Relaxed structures from a DFT study of an N dangling bond (backed by two Si) near the interface of Si3N4 on Si(001)

They can include metastable forms and reference structures, such as a clean host or a free molecule. Learned potentials proposed many of the starting structures, and made any amorphous part.

A reaction's end (H18N72Si163), relaxed in r2SCAN:
253
Lattice="11.5491 0 0 0 11.5491 0 0.5542 0.4135 28.1478" pbc="T T T"
N 6.833 3.529 0.017
Si 6.568 8.946 0.033
N 6.577 10.635 0.124
N 11.389 4.977 0.155
N 4.032 3.947 0.474
N 4.165 0.217 0.567
Si 10.004 4.271 0.74
Si 9.723 0.396 0.792
Si 9.729 8.459 0.93
Si 2.466 3.457 1.131
Si 5.629 3.804 1.218
Si 2.554 11.517 1.23
Si 2.8 7.722 1.298
Si 5.652 11.412 1.407
Si 5.201 7.837 1.531
H 9.547 5.064 2.076
Si 9.959 2.267 2.227
Si 2.097 5.66 2.288
Si 5.879 5.822 2.51
Si 9.772 6.532 2.487
Si 9.63 10.151 2.497
Si 5.985 1.918 2.575
Si 2.166 9.631 2.565
Si 2.267 1.804 2.696
Si 5.71 9.675 2.923
Si 8.024 2.159 3.727
Si 0.215 6.059 3.714
Si 0.204 2.135 3.787
Si 7.835 6.104 3.826
Si 0.108 9.878 3.77
Si 3.938 5.778 3.867
Si 7.81 9.849 3.962
Si 4.139 1.931 4.054
Si 3.835 9.733 4.217
Si 0.173 4.101 5.109
Si 7.927 4.09 5.116
Si 0.162 0.218 5.2
Si 7.884 0.274 5.232
Si 0.167 7.931 5.156
Si 4.039 3.936 5.288
Si 3.94 7.698 5.314
Si 7.824 7.921 5.294
Si 3.998 0.121 5.491
Si 9.822 4.062 6.52
Si 9.803 0.18 6.603
Si 2.059 4.03 6.559
Si 6.01 4.036 6.555
Si 2.021 7.848 6.622
Si 5.899 7.849 6.628
Si 9.804 7.866 6.567
Si 2.01 0.199 6.692
Si 6.002 0.185 6.689
Si 9.806 2.153 7.918
Si 9.807 5.951 7.942
Si 2.033 2.154 7.985
Si 5.969 2.151 7.977
Si 2.047 5.928 7.961
Si 5.958 5.93 7.965
Si 2.061 9.769 7.983
Si 5.955 9.765 7.993
Si 9.801 9.774 7.962
Si 4.001 2.157 9.295
Si 7.902 2.153 9.316
Si 11.681 2.153 9.35
Si 7.88 5.949 9.315
Si 11.707 5.933 9.341
Si 4 5.954 9.29
Si 7.876 9.742 9.346
Si 4.007 9.78 9.32
Si 11.711 9.749 9.36
Si 4.008 0.192 10.602
Si 7.885 0.187 10.605
Si 11.711 0.18 10.63
Si 3.992 4.07 10.685
Si 7.875 4.067 10.717
Si 11.71 4.062 10.745
Si 4.008 7.845 10.703
Si 7.866 7.819 10.743
Si 11.721 7.818 10.75
Si 5.945 0.226 11.924
Si 2.097 0.209 11.963
Si 5.909 4.086 12.045
Si 9.793 11.674 11.968
Si 2.105 4.081 12.101
Si 9.792 4.072 12.094
Si 2.113 7.832 12.125
Si 5.912 7.829 12.103
Si 9.791 7.784 12.11
Si 5.879 2.128 13.315
Si 9.803 2.06 13.269
Si 2.07 9.857 13.332
Si 5.973 9.871 13.277
Si 2.141 2.105 13.358
Si 9.792 9.759 13.355
Si 2.137 5.932 13.605
Si 5.878 5.913 13.562
Si 9.799 5.918 13.596
Si 7.851 2.02 14.53
Si 11.723 2.023 14.596
Si 4.044 10.022 14.573
Si 7.859 9.739 14.677
Si 11.704 9.779 14.715
Si 4.024 2.194 14.792
Si 7.807 5.846 14.922
Si 11.759 5.925 14.989
Si 4.024 5.926 15.117
Si 7.849 11.719 15.923
Si 4.121 8.222 15.975
Si 11.64 11.725 16.023
Si 4.013 0.28 16.126
Si 7.87 3.742 16.077
Si 11.721 3.791 16.097
Si 7.77 7.867 16.147
Si 11.839 7.979 16.247
Si 3.999 3.806 16.574
H 9.611 9.788 17.132
Si 9.682 0.679 17.287
Si 9.801 3.153 17.28
Si 9.74 8.3 17.308
Si 2.361 8.679 17.398
Si 6.029 11.701 17.388
Si 1.993 11.786 17.399
Si 5.909 8.531 17.467
Si 6.176 3.219 17.643
Si 1.815 3.309 17.73
N 6.074 10.134 18.183
N 2.113 10.246 18.259
N 1.633 1.64 18.479
N 6.284 1.551 18.452
N 2.776 7.432 18.549
N 5.662 7.376 18.742
H 6.389 6.668 18.804
N 9.816 3.999 18.867
N 6.66 4.337 18.942
N 1.348 4.527 18.936
H 11.589 7.178 18.903
H 6.807 10.098 18.903
N 4.03 5.098 19.434
Si 4.186 6.832 19.409
N 11.135 9.889 19.441
Si 9.931 11.154 19.403
Si 1.36 7.329 19.542
Si 9.826 8.711 19.613
Si 8.238 4.066 19.665
Si 11.343 4.248 19.754
Si 1.249 10.148 19.793
Si 0.791 1.366 20.048
N 8.752 10.075 20.123
N 10.677 0.869 20.225
Si 6.429 1.684 20.212
Si 5.382 4.303 20.189
Si 2.483 4.891 20.263
H 10.057 1.651 20.403
N 1.638 8.731 20.549
N 7.841 2.614 20.602
N 5.122 2.705 20.698
N 0.516 2.925 20.65
N 1.756 6.33 20.818
N 1.6 11.534 20.806
H 4.017 10.255 20.864
N 9.303 7.756 20.983
H 6.135 8.656 21.043
N 8.405 5.043 21.081
N 4.167 7.171 21.184
N 10.964 5.065 21.265
N 6.008 0.559 21.5
Si 2.59 7.724 21.528
H 6.527 5.797 21.607
Si 8.358 9.21 21.599
N 5.792 5.104 21.668
Si 9.607 6.145 21.678
N 6.632 9.213 21.737
N 3.105 4.372 21.81
N 4.002 10.394 21.877
Si 11.264 3.484 22.04
Si 8.314 3.58 21.984
Si 4.902 1.794 22.153
Si 4.294 5.702 22.218
Si 2.667 11.472 22.227
Si 5.713 10.57 22.287
N 3.187 1.573 22.358
N 9.799 2.77 22.372
H 11.606 8.757 22.483
Si 2.52 3.105 22.834
H 11.039 11.568 22.796
N 11.32 7.962 23.043
N 2.424 8.076 23.112
N 0.836 3.033 23.209
N 8.978 9.532 23.229
N 9.296 6.409 23.413
N 8.002 3.798 23.695
N 5.457 2.033 23.812
Si 9.832 8.075 23.826
N 2.112 10.836 23.802
N 10.905 11.518 23.806
N 8.238 0.938 23.853
Si 9.122 2.407 23.895
N 4.221 5.94 23.922
Si 1.119 7.422 23.929
N 6.065 10.821 23.998
N 1.366 5.78 24.083
H 4.445 7.913 24.243
Si 9.244 11.074 24.172
Si 2.681 9.243 24.313
Si 6.602 0.879 24.439
N 3.089 3.522 24.376
H 0.603 5.274 24.525
Si 8.391 5.317 24.464
N 4.316 8.819 24.685
Si 12.01 2.745 24.837
Si 2.824 5.195 24.763
Si 0.813 11.535 24.77
N 7.046 6.29 24.883
Si 5.496 5.633 25.023
N 10.295 2.512 25.063
Si 4.476 2.791 25.066
N 1.422 8.426 25.321
Si 5.572 9.763 25.279
N 1.305 1.479 25.53
N 10.112 8.386 25.549
N 5.24 4.133 25.799
N 8.825 10.829 25.849
N 11.967 4.089 25.894
N 9.107 4.868 26
N 11.903 10.701 26.139
N 6.594 1.002 26.186
Si 10.332 3.74 26.22
N 3.939 1.712 26.298
N 6.999 8.831 26.274
Si 11.683 9.019 26.26
Si 8.832 9.216 26.34
Si 6.777 7.068 26.441
N 2.81 5.338 26.495
N 4.774 10.565 26.525
N 5.202 6.515 26.574
Si 2.321 1.72 26.933
Si 5.05 0.625 26.993
H 4.055 10.026 26.989
Si 8.02 11.932 27.025
Si 4.431 5.064 27.074
Si 1.385 4.611 27.21
H 10.287 3.221 27.616
Si 8.563 5.066 27.66
N 7.803 6.577 27.689
Si 12.018 11.064 27.815
N 9.064 1.318 27.891
N 2.086 3.174 27.916
H 2.989 8.346 28.017
N 11.619 9.246 28.024
N 2.048 11.878 27.987
H 7.714 2.972 28.104
H 8.414 7.304 28.053
N 8.853 8.991 28.052

A reaction's end (H18N72Si163), relaxed in r2SCAN:
253
Lattice="11.5491 0 0 0 11.5491 0 0.5542 0.4135 28.1478" pbc="T T T"
N 6.888 3.545 0.046
Si 6.591 8.957 0.015
N 6.563 10.641 0.116
N 11.498 5.003 0.201
N 4.031 3.927 0.476
N 4.166 0.232 0.563
Si 9.728 0.471 0.804
Si 10.032 4.595 0.931
Si 9.738 8.462 0.968
Si 2.488 3.349 1.102
Si 5.647 3.799 1.208
Si 2.934 8.024 1.183
Si 2.558 11.518 1.212
H 2.289 6.537 1.251
Si 5.657 11.424 1.402
Si 5.275 7.851 1.541
Si 9.947 2.398 2.207
Si 9.73 6.385 2.344
Si 1.986 5.401 2.422
Si 5.855 5.8 2.509
Si 9.621 10.208 2.469
Si 5.997 1.921 2.577
Si 2.143 9.682 2.622
Si 2.253 1.765 2.725
Si 5.721 9.698 2.932
Si 8.039 2.155 3.727
Si 0.092 6.05 3.712
Si 0.169 2.131 3.78
Si 7.853 6.055 3.766
Si 11.607 9.878 3.78
Si 3.916 5.791 3.856
Si 4.145 1.93 4.049
Si 7.829 9.85 3.957
Si 3.85 9.741 4.232
Si 0.162 4.087 5.117
Si 7.908 4.078 5.107
Si 0.156 0.221 5.203
Si 7.882 0.271 5.231
Si 0.158 7.919 5.151
Si 7.835 7.884 5.241
Si 4.021 3.937 5.282
Si 3.93 7.701 5.318
Si 4 0.132 5.503
Si 5.999 4.038 6.549
Si 9.802 4.056 6.518
Si 9.796 0.175 6.606
Si 2.048 4.032 6.562
Si 2.009 7.847 6.621
Si 5.915 7.838 6.6
Si 9.792 7.856 6.554
Si 2.004 0.2 6.693
Si 6.006 0.184 6.693
Si 9.797 2.149 7.918
Si 9.8 5.947 7.938
Si 2.027 2.154 7.987
Si 5.959 2.153 7.975
Si 2.043 5.93 7.962
Si 5.953 5.931 7.958
Si 2.057 9.768 7.981
Si 5.955 9.753 7.979
Si 9.793 9.765 7.955
Si 3.996 2.155 9.297
Si 7.893 2.153 9.315
Si 11.673 2.152 9.349
Si 7.873 5.947 9.312
Si 11.699 5.931 9.339
Si 3.997 5.956 9.288
Si 7.871 9.736 9.342
Si 4.007 9.773 9.313
Si 11.704 9.744 9.355
Si 4.006 0.186 10.598
Si 7.878 0.184 10.6
Si 11.704 0.176 10.626
Si 3.988 4.07 10.683
Si 7.87 4.066 10.716
Si 11.706 4.061 10.745
Si 4.004 7.844 10.703
Si 7.861 7.816 10.742
Si 11.717 7.816 10.749
Si 5.939 0.223 11.924
Si 2.093 0.205 11.958
Si 5.905 4.085 12.045
Si 9.786 11.672 11.965
Si 2.102 4.08 12.1
Si 9.787 4.072 12.093
Si 2.109 7.83 12.125
Si 5.908 7.827 12.103
Si 9.787 7.782 12.109
Si 5.875 2.126 13.314
Si 9.798 2.058 13.267
Si 2.065 9.856 13.331
Si 5.968 9.87 13.278
Si 2.138 2.102 13.355
Si 9.788 9.758 13.354
Si 2.133 5.931 13.605
Si 5.874 5.912 13.563
Si 9.795 5.918 13.596
Si 7.847 2.019 14.53
Si 11.72 2.022 14.595
Si 4.039 10.02 14.574
Si 7.856 9.738 14.677
Si 11.7 9.778 14.715
Si 4.019 2.192 14.792
Si 7.805 5.845 14.922
Si 11.756 5.924 14.99
Si 4.02 5.925 15.118
Si 7.848 11.718 15.924
Si 4.118 8.22 15.976
Si 11.638 11.724 16.023
Si 4.011 0.279 16.127
Si 7.868 3.741 16.077
Si 11.719 3.789 16.098
Si 7.768 7.866 16.148
Si 11.837 7.978 16.248
Si 3.997 3.805 16.575
H 9.609 9.788 17.128
Si 9.68 0.678 17.288
Si 9.8 3.152 17.283
Si 9.739 8.3 17.31
Si 2.359 8.678 17.4
Si 6.028 11.7 17.388
Si 1.99 11.785 17.401
Si 5.906 8.53 17.468
Si 6.176 3.219 17.644
Si 1.812 3.308 17.733
N 6.073 10.133 18.183
N 2.111 10.245 18.261
N 1.63 1.639 18.481
N 6.286 1.55 18.451
N 2.773 7.432 18.552
N 5.659 7.376 18.743
H 6.387 6.668 18.807
N 9.815 3.997 18.87
N 6.659 4.336 18.943
N 1.346 4.526 18.939
H 11.588 7.18 18.905
H 6.805 10.097 18.904
N 4.027 5.097 19.435
Si 4.184 6.83 19.412
N 11.135 9.889 19.441
Si 9.931 11.154 19.406
Si 1.359 7.33 19.546
Si 9.826 8.712 19.615
Si 8.236 4.066 19.669
Si 11.341 4.247 19.758
Si 1.248 10.147 19.796
Si 0.79 1.366 20.052
N 8.752 10.075 20.125
N 10.676 0.869 20.228
Si 6.429 1.684 20.212
Si 5.38 4.301 20.19
Si 2.481 4.889 20.266
H 10.056 1.65 20.415
N 7.838 2.616 20.608
N 1.638 8.73 20.555
N 5.118 2.703 20.694
N 0.518 2.925 20.657
N 1.754 6.329 20.821
N 1.599 11.534 20.808
H 4.015 10.249 20.868
N 9.306 7.756 20.983
H 6.138 8.652 21.04
N 8.403 5.046 21.083
N 4.166 7.169 21.187
N 10.963 5.066 21.266
N 6.004 0.556 21.495
Si 2.588 7.721 21.533
H 6.53 5.789 21.61
Si 8.36 9.209 21.602
N 5.791 5.1 21.668
Si 9.606 6.147 21.681
N 6.633 9.21 21.735
N 3.104 4.372 21.814
N 4.001 10.391 21.88
Si 11.264 3.488 22.046
Si 8.313 3.584 21.991
Si 4.898 1.792 22.149
Si 4.296 5.701 22.223
Si 2.667 11.471 22.228
Si 5.714 10.567 22.285
N 3.185 1.572 22.359
N 9.798 2.773 22.374
H 11.616 8.762 22.497
Si 2.517 3.104 22.837
H 11.036 11.572 22.789
N 11.327 7.964 23.051
N 2.427 8.068 23.119
N 0.834 3.041 23.218
N 8.979 9.531 23.23
N 9.298 6.415 23.413
N 8.005 3.804 23.702
N 8.24 0.94 23.846
N 5.461 2.031 23.804
Si 9.836 8.076 23.829
N 2.111 10.832 23.802
N 10.905 11.517 23.799
Si 9.124 2.413 23.9
N 4.229 5.938 23.928
Si 1.121 7.42 23.942
N 6.072 10.817 23.994
N 1.365 5.778 24.104
Si 9.244 11.077 24.168
H 4.445 7.91 24.258
Si 2.682 9.242 24.313
Si 6.607 0.878 24.431
N 3.098 3.521 24.374
Si 8.403 5.321 24.478
H 0.61 5.276 24.568
N 4.317 8.82 24.693
Si 11.998 2.752 24.847
Si 2.83 5.191 24.767
Si 0.807 11.533 24.765
N 7.052 6.295 24.889
Si 5.506 5.63 25.027
N 10.291 2.515 25.07
Si 4.484 2.789 25.058
N 1.429 8.431 25.331
Si 5.581 9.762 25.278
N 1.304 1.476 25.518
N 10.121 8.388 25.553
N 5.255 4.125 25.798
N 8.827 10.833 25.846
N 11.962 4.084 25.918
N 9.126 4.889 26.004
N 11.897 10.706 26.139
N 6.6 1.005 26.178
N 3.945 1.703 26.285
Si 10.321 3.728 26.257
N 7.004 8.832 26.282
Si 11.689 9.024 26.273
Si 8.848 9.221 26.345
N 2.823 5.319 26.498
Si 6.789 7.061 26.451
N 4.786 10.569 26.525
N 5.211 6.505 26.588
Si 2.326 1.699 26.909
H 3.995 10.074 26.913
Si 5.061 0.629 26.984
Si 8.022 11.936 27.022
Si 4.439 5.048 27.071
Si 1.393 4.599 27.219
H 10.215 3.22 27.618
Si 8.631 5.089 27.689
N 7.814 6.584 27.701
Si 12.002 11.076 27.817
N 9.043 1.316 27.908
N 2.097 3.141 27.902
H 3.077 8.604 27.913
N 11.623 9.262 28.037
N 2.058 11.861 27.974
H 7.778 2.989 28.138
H 8.419 7.317 28.058
N 8.867 9.009 28.055

A reaction's end (H18N72Si163), relaxed in r2SCAN:
253
Lattice="11.5491 0 0 0 11.5491 0 0.5542 0.4135 28.1478" pbc="T T T"
N 6.863 3.53 0.028
Si 6.566 8.948 0.041
N 11.404 5.026 0.091
N 6.56 10.637 0.121
H 0.111 5.99 0.272
N 4.04 3.933 0.465
N 4.16 0.221 0.571
Si 9.717 0.457 0.797
Si 9.924 4.556 0.977
Si 9.721 8.467 0.97
Si 2.481 3.459 1.144
Si 5.643 3.798 1.214
Si 2.552 11.518 1.236
Si 2.816 7.724 1.326
Si 5.649 11.413 1.411
Si 5.212 7.833 1.543
Si 9.967 2.368 2.218
Si 2.126 5.663 2.343
Si 9.77 6.389 2.374
Si 5.886 5.808 2.508
Si 9.632 10.205 2.482
Si 5.993 1.916 2.577
Si 2.165 9.637 2.575
Si 2.267 1.804 2.704
Si 5.717 9.677 2.928
Si 8.036 2.161 3.725
Si 0.184 6.055 3.7
Si 0.201 2.147 3.788
Si 7.874 6.05 3.771
Si 0.1 9.883 3.767
Si 3.966 5.771 3.887
Si 7.826 9.848 3.952
Si 4.146 1.929 4.055
Si 3.841 9.734 4.219
Si 0.181 4.108 5.11
Si 7.928 4.079 5.117
Si 0.166 7.925 5.142
Si 0.164 0.223 5.194
Si 7.892 0.269 5.226
Si 7.852 7.886 5.241
Si 4.046 3.927 5.301
Si 3.949 7.699 5.318
Si 4.004 0.121 5.493
Si 9.826 4.059 6.517
Si 9.808 0.179 6.601
Si 2.061 4.031 6.563
Si 6.018 4.031 6.561
Si 2.02 7.846 6.613
Si 5.93 7.838 6.6
Si 9.808 7.859 6.554
Si 2.011 0.201 6.689
Si 6.011 0.185 6.685
Si 9.81 2.151 7.917
Si 9.811 5.949 7.937
Si 5.975 2.147 7.98
Si 2.037 2.153 7.986
Si 2.052 5.931 7.96
Si 5.966 5.931 7.96
Si 2.065 9.767 7.975
Si 5.97 9.755 7.975
Si 9.804 9.768 7.952
Si 7.907 2.15 9.317
Si 4.006 2.155 9.295
Si 11.684 2.151 9.35
Si 7.885 5.948 9.313
Si 11.71 5.932 9.338
Si 4.006 5.956 9.286
Si 7.882 9.739 9.341
Si 4.017 9.774 9.306
Si 11.714 9.745 9.353
Si 4.014 0.185 10.595
Si 7.889 0.183 10.603
Si 11.713 0.175 10.626
Si 3.996 4.07 10.681
Si 7.879 4.066 10.716
Si 11.713 4.061 10.743
Si 4.013 7.846 10.699
Si 7.87 7.818 10.74
Si 11.725 7.817 10.747
Si 5.947 0.222 11.922
Si 2.102 0.204 11.957
Si 5.912 4.085 12.043
Si 9.796 11.671 11.967
Si 2.109 4.08 12.098
Si 9.795 4.071 12.093
Si 2.117 7.831 12.122
Si 5.916 7.828 12.1
Si 9.794 7.783 12.109
Si 5.881 2.126 13.313
Si 9.805 2.058 13.267
Si 2.072 9.855 13.331
Si 5.974 9.87 13.277
Si 2.144 2.102 13.353
Si 9.794 9.757 13.355
Si 2.139 5.931 13.602
Si 5.88 5.912 13.56
Si 9.801 5.918 13.595
Si 7.852 2.019 14.528
Si 11.726 2.022 14.594
Si 4.045 10.021 14.573
Si 7.861 9.737 14.677
Si 11.706 9.778 14.715
Si 4.025 2.192 14.791
Si 7.809 5.845 14.921
Si 11.762 5.925 14.988
Si 4.025 5.926 15.116
Si 7.85 11.718 15.923
Si 4.121 8.221 15.976
Si 11.642 11.724 16.022
Si 4.013 0.279 16.127
Si 7.87 3.741 16.076
Si 11.721 3.79 16.097
Si 7.77 7.866 16.148
Si 11.84 7.978 16.248
Si 3.999 3.805 16.572
H 9.611 9.787 17.134
Si 9.683 0.678 17.286
Si 9.801 3.153 17.281
Si 9.74 8.299 17.309
Si 2.359 8.679 17.399
Si 6.03 11.7 17.389
Si 1.992 11.786 17.401
Si 5.908 8.53 17.468
Si 6.177 3.218 17.642
Si 1.813 3.309 17.732
N 6.075 10.133 18.184
N 2.111 10.246 18.262
N 6.285 1.55 18.454
N 1.631 1.64 18.482
N 2.773 7.434 18.552
N 5.66 7.377 18.744
H 6.386 6.667 18.806
N 9.814 3.998 18.87
N 6.658 4.336 18.942
N 1.346 4.527 18.939
H 11.586 7.18 18.907
H 6.808 10.097 18.903
N 4.027 5.1 19.436
Si 4.184 6.833 19.41
N 11.133 9.889 19.443
Si 9.929 11.154 19.404
Si 1.358 7.332 19.546
Si 9.824 8.712 19.615
Si 8.235 4.066 19.668
Si 11.34 4.248 19.757
Si 1.246 10.148 19.795
Si 0.787 1.366 20.05
N 8.75 10.075 20.124
N 10.674 0.869 20.227
Si 6.426 1.684 20.213
Si 5.38 4.302 20.187
Si 2.479 4.893 20.264
H 10.053 1.652 20.404
N 7.836 2.617 20.609
N 1.636 8.732 20.555
N 5.116 2.704 20.697
N 0.513 2.925 20.655
N 1.753 6.331 20.821
N 1.596 11.534 20.809
H 4.011 10.253 20.869
N 9.302 7.758 20.986
H 6.135 8.661 21.037
N 8.402 5.046 21.084
N 4.164 7.173 21.186
N 10.961 5.066 21.268
N 6.002 0.559 21.501
Si 2.587 7.725 21.533
H 6.528 5.794 21.604
Si 8.355 9.213 21.601
N 5.791 5.102 21.665
Si 9.604 6.148 21.681
N 6.629 9.215 21.737
N 3.101 4.373 21.812
N 3.997 10.394 21.881
Si 11.258 3.485 22.042
Si 8.309 3.585 21.99
Si 4.895 1.794 22.152
Si 4.295 5.703 22.213
Si 2.662 11.472 22.229
Si 5.709 10.57 22.289
N 3.181 1.573 22.36
N 9.793 2.773 22.378
H 11.602 8.763 22.488
Si 2.514 3.105 22.834
H 11.033 11.568 22.799
N 11.316 7.969 23.05
N 2.42 8.077 23.119
N 0.83 3.038 23.215
N 8.973 9.536 23.231
N 9.297 6.412 23.417
N 8 3.804 23.703
N 5.449 2.031 23.812
Si 9.826 8.08 23.83
N 2.108 10.836 23.807
N 10.901 11.519 23.809
N 8.23 0.94 23.854
Si 9.113 2.41 23.9
N 4.226 5.944 23.917
Si 1.113 7.427 23.934
N 6.06 10.82 24
N 1.365 5.785 24.088
H 4.446 7.919 24.239
Si 9.237 11.077 24.176
Si 2.678 9.245 24.32
Si 6.596 0.879 24.44
N 3.089 3.525 24.374
H 0.601 5.269 24.516
Si 8.397 5.321 24.476
Si 2.832 5.199 24.745
N 4.312 8.819 24.692
Si 11.991 2.74 24.838
Si 0.808 11.536 24.773
N 7.049 6.297 24.884
Si 5.502 5.636 25.018
N 10.284 2.507 25.07
Si 4.474 2.792 25.067
N 1.414 8.43 25.33
Si 5.567 9.767 25.285
N 1.301 1.483 25.531
N 10.105 8.392 25.555
N 5.245 4.134 25.791
N 11.952 4.082 25.899
N 8.818 10.834 25.854
N 9.118 4.879 26.01
N 11.896 10.711 26.146
N 6.584 1.005 26.185
Si 10.312 3.719 26.248
N 3.932 1.727 26.312
N 6.991 8.836 26.28
Si 11.671 9.033 26.263
Si 6.775 7.072 26.442
Si 8.827 9.222 26.353
N 2.819 5.335 26.485
N 4.756 10.576 26.519
N 5.2 6.515 26.57
Si 2.313 1.714 26.938
Si 5.044 0.63 26.998
H 4.046 10.033 26.993
Si 8.009 11.935 27.029
Si 4.447 5.059 27.07
Si 1.421 4.573 27.157
H 10.269 3.254 27.632
Si 8.588 5.08 27.679
N 7.798 6.581 27.688
Si 12.004 11.074 27.824
N 9.04 1.327 27.898
N 2.061 3.179 27.936
H 2.989 8.323 28.043
N 11.609 9.245 28.03
N 2.043 11.881 27.993
H 7.755 2.975 28.12
H 8.391 7.31 28.074
N 8.848 9 28.064
